Relaxed structures from a DFT study of CH2C(C)CC adsorbed on Ru(0001)

They can include metastable forms and reference structures, such as a clean host or a free molecule. Learned potentials proposed many of the starting structures, and made any amorphous part.

A slab (C5H2Ru64), relaxed in rev-vdW-DF2 with the first 32 atoms held:
71
Lattice="10.8425 0 0 -5.4212 9.3898 0 0 0 25" pbc="T T F"
Ru 0 1.565 6
Ru 2.711 1.565 6
Ru 5.421 1.565 6
Ru 8.132 1.565 6
Ru -1.355 3.912 6
Ru 1.355 3.912 6
Ru 4.066 3.912 6
Ru 6.777 3.912 6
Ru -2.711 6.26 6
Ru 0 6.26 6
Ru 2.711 6.26 6
Ru 5.421 6.26 6
Ru -4.066 8.607 6
Ru -1.355 8.607 6
Ru 1.355 8.607 6
Ru 4.066 8.607 6
Ru 1.355 0.783 8.138
Ru 4.066 0.783 8.138
Ru 6.777 0.783 8.138
Ru 9.487 0.783 8.138
Ru 0 3.13 8.138
Ru 2.711 3.13 8.138
Ru 5.421 3.13 8.138
Ru 8.132 3.13 8.138
Ru -1.355 5.477 8.138
Ru 1.355 5.477 8.138
Ru 4.066 5.477 8.138
Ru 6.777 5.477 8.138
Ru -2.711 7.825 8.138
Ru 0 7.825 8.138
Ru 2.711 7.825 8.138
Ru 5.421 7.825 8.138
Ru 5.437 1.567 10.245
Ru 1.351 3.919 10.248
Ru 4.071 3.913 10.248
Ru 0.012 1.564 10.274
Ru 2.723 1.564 10.296
Ru 8.137 1.561 10.268
Ru -1.339 3.909 10.272
Ru 6.783 3.907 10.274
Ru -2.703 6.258 10.276
Ru 0.001 6.251 10.27
Ru 2.723 6.25 10.272
Ru 5.42 6.259 10.26
Ru -4.06 8.603 10.268
Ru -1.351 8.605 10.275
Ru 1.354 8.611 10.271
Ru 4.071 8.603 10.262
Ru 1.309 0.767 12.33
Ru 9.48 0.777 12.329
Ru 0.014 3.124 12.327
Ru 8.169 3.155 12.324
Ru -1.356 5.47 12.325
Ru 1.332 5.495 12.321
Ru 6.807 5.482 12.326
Ru -2.717 7.793 12.326
Ru 0.008 7.776 12.321
Ru 2.709 7.836 12.327
Ru 5.409 7.817 12.325
Ru 6.852 0.725 12.407
Ru 2.632 3.1 12.414
Ru 5.471 3.191 12.408
Ru 4.071 5.546 12.417
Ru 3.98 0.693 12.477
C 5.595 1.558 13.637
C 4.052 4.137 13.772
C 3.765 2.885 14.153
C 4.39 1.589 14.428
C 3.669 0.401 14.718
H -1.193 8.912 15.04
H 2.644 0.488 15.087

A slab (C5H2Ru64), relaxed in rev-vdW-DF2 with the first 32 atoms held:
71
Lattice="10.8425 0 0 -5.4212 9.3898 0 0 0 25" pbc="T T F"
Ru 0 1.565 6
Ru 2.711 1.565 6
Ru 5.421 1.565 6
Ru 8.132 1.565 6
Ru -1.355 3.912 6
Ru 1.355 3.912 6
Ru 4.066 3.912 6
Ru 6.777 3.912 6
Ru -2.711 6.26 6
Ru 0 6.26 6
Ru 2.711 6.26 6
Ru 5.421 6.26 6
Ru -4.066 8.607 6
Ru -1.355 8.607 6
Ru 1.355 8.607 6
Ru 4.066 8.607 6
Ru 1.355 0.783 8.138
Ru 4.066 0.783 8.138
Ru 6.777 0.783 8.138
Ru 9.487 0.783 8.138
Ru 0 3.13 8.138
Ru 2.711 3.13 8.138
Ru 5.421 3.13 8.138
Ru 8.132 3.13 8.138
Ru -1.355 5.477 8.138
Ru 1.355 5.477 8.138
Ru 4.066 5.477 8.138
Ru 6.777 5.477 8.138
Ru -2.711 7.825 8.138
Ru 0 7.825 8.138
Ru 2.711 7.825 8.138
Ru 5.421 7.825 8.138
Ru 0.005 1.564 10.261
Ru 2.72 1.561 10.264
Ru 5.435 1.55 10.275
Ru 8.137 1.554 10.267
Ru -1.351 3.907 10.27
Ru 1.361 3.909 10.262
Ru 4.07 3.917 10.275
Ru 6.771 3.903 10.277
Ru -2.705 6.269 10.291
Ru 0.005 6.257 10.268
Ru 2.721 6.253 10.267
Ru 5.42 6.258 10.25
Ru -4.055 8.605 10.257
Ru -1.347 8.606 10.262
Ru 1.355 8.604 10.274
Ru 4.071 8.592 10.272
Ru 4.099 0.789 12.325
Ru 6.788 0.772 12.331
Ru 9.47 0.773 12.327
Ru 0.008 3.13 12.325
Ru 2.718 3.143 12.332
Ru 5.419 3.08 12.326
Ru 8.137 3.117 12.325
Ru -1.352 5.467 12.331
Ru 1.38 5.471 12.332
Ru -0.01 7.807 12.328
Ru 2.689 7.84 12.328
Ru 1.356 0.873 12.393
Ru 3.995 5.433 12.429
Ru 6.864 5.381 12.378
Ru -2.672 7.799 12.45
Ru 5.424 7.855 12.412
C 5.403 6.112 13.607
C -3.997 8.95 13.81
C -3.972 7.683 14.199
C 6.17 6.529 14.78
C 6.238 6.02 16.026
H 5.637 5.152 16.294
H 6.884 6.467 16.781

A slab (C5H2Ru64), relaxed in rev-vdW-DF2 with the first 32 atoms held:
71
Lattice="10.8425 0 0 -5.4212 9.3898 0 0 0 25" pbc="T T F"
Ru 0 1.565 6
Ru 2.711 1.565 6
Ru 5.421 1.565 6
Ru 8.132 1.565 6
Ru -1.355 3.912 6
Ru 1.355 3.912 6
Ru 4.066 3.912 6
Ru 6.777 3.912 6
Ru -2.711 6.26 6
Ru 0 6.26 6
Ru 2.711 6.26 6
Ru 5.421 6.26 6
Ru -4.066 8.607 6
Ru -1.355 8.607 6
Ru 1.355 8.607 6
Ru 4.066 8.607 6
Ru 1.355 0.783 8.138
Ru 4.066 0.783 8.138
Ru 6.777 0.783 8.138
Ru 9.487 0.783 8.138
Ru 0 3.13 8.138
Ru 2.711 3.13 8.138
Ru 5.421 3.13 8.138
Ru 8.132 3.13 8.138
Ru -1.355 5.477 8.138
Ru 1.355 5.477 8.138
Ru 4.066 5.477 8.138
Ru 6.777 5.477 8.138
Ru -2.711 7.825 8.138
Ru 0 7.825 8.138
Ru 2.711 7.825 8.138
Ru 5.421 7.825 8.138
Ru 0.014 1.569 10.243
Ru 1.376 3.918 10.239
Ru 2.707 6.237 10.229
Ru 2.713 1.557 10.28
Ru 5.426 1.559 10.267
Ru 8.139 1.566 10.253
Ru -1.344 3.91 10.275
Ru 4.072 3.905 10.275
Ru 6.774 3.905 10.254
Ru -2.707 6.248 10.269
Ru 0.01 6.255 10.28
Ru 5.426 6.257 10.274
Ru -4.068 8.607 10.272
Ru -1.344 8.605 10.266
Ru 1.371 8.608 10.278
Ru 4.07 8.598 10.261
Ru 1.358 0.752 12.329
Ru 4.037 0.786 12.323
Ru 2.701 3.133 12.32
Ru 5.39 3.147 12.323
Ru -1.366 5.521 12.337
Ru 1.361 5.49 12.32
Ru 4.056 5.486 12.318
Ru 6.778 5.463 12.324
Ru -2.713 7.821 12.32
Ru -0.038 7.787 12.333
Ru 5.453 7.811 12.334
Ru 0.034 3.136 12.396
Ru 8.105 3.184 12.409
Ru 2.725 7.79 12.399
Ru 6.662 0.777 12.525
Ru 9.525 0.778 12.459
C 2.772 9.193 13.732
C -1.12 2.522 13.85
C 8.512 2.045 14.14
C 7.642 0.912 14.464
C 6.251 0.998 14.749
H 5.743 0.103 15.11
H 5.843 1.953 15.087

A slab (C5H2Ru64), relaxed in rev-vdW-DF2 with the first 32 atoms held:
71
Lattice="10.8425 0 0 -5.4212 9.3898 0 0 0 25" pbc="T T F"
Ru 0 1.565 6
Ru 2.711 1.565 6
Ru 5.421 1.565 6
Ru 8.132 1.565 6
Ru -1.355 3.912 6
Ru 1.355 3.912 6
Ru 4.066 3.912 6
Ru 6.777 3.912 6
Ru -2.711 6.26 6
Ru 0 6.26 6
Ru 2.711 6.26 6
Ru 5.421 6.26 6
Ru -4.066 8.607 6
Ru -1.355 8.607 6
Ru 1.355 8.607 6
Ru 4.066 8.607 6
Ru 1.355 0.783 8.138
Ru 4.066 0.783 8.138
Ru 6.777 0.783 8.138
Ru 9.487 0.783 8.138
Ru 0 3.13 8.138
Ru 2.711 3.13 8.138
Ru 5.421 3.13 8.138
Ru 8.132 3.13 8.138
Ru -1.355 5.477 8.138
Ru 1.355 5.477 8.138
Ru 4.066 5.477 8.138
Ru 6.777 5.477 8.138
Ru -2.711 7.825 8.138
Ru 0 7.825 8.138
Ru 2.711 7.825 8.138
Ru 5.421 7.825 8.138
Ru 0.005 1.558 10.248
Ru 1.351 3.915 10.242
Ru 2.71 1.567 10.3
Ru 5.429 1.564 10.267
Ru 8.142 1.556 10.262
Ru -1.345 3.914 10.273
Ru 4.071 3.911 10.277
Ru 6.781 3.909 10.275
Ru -2.708 6.26 10.271
Ru 0.011 6.258 10.268
Ru 2.712 6.251 10.27
Ru 5.437 6.254 10.272
Ru -4.065 8.591 10.251
Ru -1.352 8.606 10.274
Ru 1.362 8.603 10.262
Ru 4.072 8.607 10.27
Ru 4.101 0.744 12.328
Ru 6.796 0.773 12.324
Ru 5.452 3.136 12.324
Ru 8.123 3.147 12.328
Ru -1.384 5.493 12.326
Ru 4.108 5.507 12.322
Ru 6.785 5.475 12.328
Ru -2.71 7.837 12.324
Ru 0.015 7.817 12.331
Ru 2.7 7.815 12.332
Ru 5.427 7.784 12.322
Ru 1.42 0.725 12.414
Ru 9.431 0.747 12.413
Ru -0.069 3.135 12.413
Ru 1.368 5.568 12.409
Ru 2.833 3.098 12.478
C 1.281 4.066 13.643
C -0.184 1.42 13.779
C 1.036 1.821 14.156
C 1.852 3.004 14.431
C 3.243 2.964 14.716
H 3.731 3.884 15.042
H 3.677 2.031 15.082

A slab (C5H2Ru64), relaxed in rev-vdW-DF2 with the first 32 atoms held:
71
Lattice="10.8425 0 0 -5.4212 9.3898 0 0 0 25" pbc="T T F"
Ru 0 1.565 6
Ru 2.711 1.565 6
Ru 5.421 1.565 6
Ru 8.132 1.565 6
Ru -1.355 3.912 6
Ru 1.355 3.912 6
Ru 4.066 3.912 6
Ru 6.777 3.912 6
Ru -2.711 6.26 6
Ru 0 6.26 6
Ru 2.711 6.26 6
Ru 5.421 6.26 6
Ru -4.066 8.607 6
Ru -1.355 8.607 6
Ru 1.355 8.607 6
Ru 4.066 8.607 6
Ru 1.355 0.783 8.138
Ru 4.066 0.783 8.138
Ru 6.777 0.783 8.138
Ru 9.487 0.783 8.138
Ru 0 3.13 8.138
Ru 2.711 3.13 8.138
Ru 5.421 3.13 8.138
Ru 8.132 3.13 8.138
Ru -1.355 5.477 8.138
Ru 1.355 5.477 8.138
Ru 4.066 5.477 8.138
Ru 6.777 5.477 8.138
Ru -2.711 7.825 8.138
Ru 0 7.825 8.138
Ru 2.711 7.825 8.138
Ru 5.421 7.825 8.138
Ru 0.003 1.563 10.257
Ru 2.715 1.555 10.275
Ru 5.439 1.56 10.274
Ru 8.133 1.563 10.258
Ru -1.349 3.905 10.264
Ru 1.362 3.913 10.261
Ru 4.073 3.904 10.267
Ru 6.776 3.9 10.274
Ru -2.708 6.263 10.277
Ru 0.007 6.256 10.263
Ru 2.718 6.256 10.27
Ru 5.436 6.253 10.276
Ru -4.052 8.604 10.254
Ru -1.352 8.603 10.269
Ru 1.367 8.607 10.267
Ru 4.073 8.614 10.289
Ru 4.101 0.803 12.327
Ru 6.79 0.765 12.332
Ru 2.738 3.128 12.328
Ru 5.415 3.117 12.328
Ru 8.112 3.139 12.325
Ru 6.783 5.428 12.327
Ru -1.362 5.488 12.329
Ru 1.354 5.478 12.325
Ru 4.064 5.465 12.329
Ru -0.016 7.822 12.331
Ru 2.711 7.812 12.333
Ru 1.361 0.818 12.408
Ru 9.454 0.757 12.447
Ru 0.009 3.218 12.398
Ru 5.336 7.727 12.382
Ru -2.636 7.776 12.424
C -4.034 8.476 13.599
C -0.052 1.895 13.808
C -0.112 0.627 14.195
C -4.833 8.855 14.763
C 5.905 8.302 15.989
H 6.502 7.427 16.244
H 5.233 8.72 16.737
